Relaxed structures: Ta4Nb3

In Ta4Nb3, a fraction x of the Nb atoms was replaced by Mo. Every composition used one cell of 7 atoms with 3 of these sites, and the atoms and the lattice relaxed.

Ta4Nb3 (P6/mmm), relaxed in TM (VASP):
{"group": "P6/mmm", "cell": {"a": 5.204, "c": 5.454}, "sites": [["Nb", "3g", 0, 0.5, 0.5], ["Ta", "2c", "1/3", "2/3", 0], ["Ta", "2e", 0, 0, 0.236]]}

Ta4Nb3 (P6/mmm), relaxed in HSE12 (our DFT code):
{"group": "P6/mmm", "cell": {"a": 5.229, "c": 5.434}, "sites": [["Nb", "3g", 0, 0.5, 0.5], ["Ta", "2c", "1/3", "2/3", 0], ["Ta", "2e", 0, 0, 0.2371]]}

Ta4Nb3 (P6/mmm), relaxed in LDA (SIESTA):
{"group": "P6/mmm", "cell": {"a": 5.132, "c": 5.412}, "sites": [["Nb", "3g", 0, 0.5, 0.5], ["Ta", "2c", "1/3", "2/3", 0], ["Ta", "2e", 0, 0, 0.2335]]}

Ta4Nb2Mo (Cmmm), relaxed in TM (VASP):
{"group": "Cmmm", "cell": {"a": 5.204, "b": 8.931, "c": 5.412}, "sites": [["Mo", "2c", 0, 0.5, 0.5], ["Nb", "4f", 0.25, 0.25, 0.5], ["Ta", "4i", 0, 0.3346, 0], ["Ta", "4k", 0, 0, 0.2387]]}

Ta4Nb2Mo (Cmmm), relaxed in HSE06 (our DFT code):
{"group": "Cmmm", "cell": {"a": 5.219, "b": 8.85, "c": 5.462}, "sites": [["Mo", "2c", 0, 0.5, 0.5], ["Nb", "4f", 0.25, 0.25, 0.5], ["Ta", "4i", 0, 0.3337, 0], ["Ta", "4k", 0, 0, 0.238]]}

Ta4Nb2Mo (Cmmm), relaxed in HSE12 (our DFT code):
{"group": "Cmmm", "cell": {"a": 5.219, "b": 8.845, "c": 5.461}, "sites": [["Mo", "2c", 0, 0.5, 0.5], ["Nb", "4f", 0.25, 0.25, 0.5], ["Ta", "4i", 0, 0.3334, 0], ["Ta", "4k", 0, 0, 0.2383]]}

Ta4Nb2Mo (Cmmm), relaxed in LDA (SIESTA):
{"group": "Cmmm", "cell": {"a": 5.14, "b": 8.802, "c": 5.361}, "sites": [["Mo", "2c", 0, 0.5, 0.5], ["Nb", "4f", 0.25, 0.25, 0.5], ["Ta", "4i", 0, 0.3351, 0], ["Ta", "4k", 0, 0, 0.2364]]}

Ta4NbMo2 (Cmmm), relaxed in TM (VASP):
{"group": "Cmmm", "cell": {"a": 5.151, "b": 8.966, "c": 5.352}, "sites": [["Mo", "4f", 0.25, 0.25, 0.5], ["Nb", "2c", 0, 0.5, 0.5], ["Ta", "4i", 0, 0.3314, 0], ["Ta", "4k", 0, 0, 0.2414]]}

Ta4NbMo2 (Cmmm), relaxed in HSE06 (our DFT code):
{"group": "Cmmm", "cell": {"a": 5.133, "b": 8.91, "c": 5.419}, "sites": [["Mo", "4f", 0.25, 0.25, 0.5], ["Nb", "2c", 0, 0.5, 0.5], ["Ta", "4i", 0, 0.3318, 0], ["Ta", "4k", 0, 0, 0.2412]]}

Ta4NbMo2 (Cmmm), relaxed in HSE12 (our DFT code):
{"group": "Cmmm", "cell": {"a": 5.133, "b": 8.886, "c": 5.428}, "sites": [["Mo", "4f", 0.25, 0.25, 0.5], ["Nb", "2c", 0, 0.5, 0.5], ["Ta", "4i", 0, 0.3318, 0], ["Ta", "4k", 0, 0, 0.2412]]}

Ta4Mo3 (P6/mmm), relaxed in TM (VASP):
{"group": "P6/mmm", "cell": {"a": 5.137, "c": 5.31}, "sites": [["Mo", "3g", 0, 0.5, 0.5], ["Ta", "2c", "1/3", "2/3", 0], ["Ta", "2e", 0, 0, 0.2435]]}

Ta4Mo3 (P6/mmm), relaxed in HSE12 (our DFT code):
{"group": "P6/mmm", "cell": {"a": 5.115, "c": 5.359}, "sites": [["Mo", "3g", 0, 0.5, 0.5], ["Ta", "2c", "1/3", "2/3", 0], ["Ta", "2e", 0, 0, 0.2439]]}
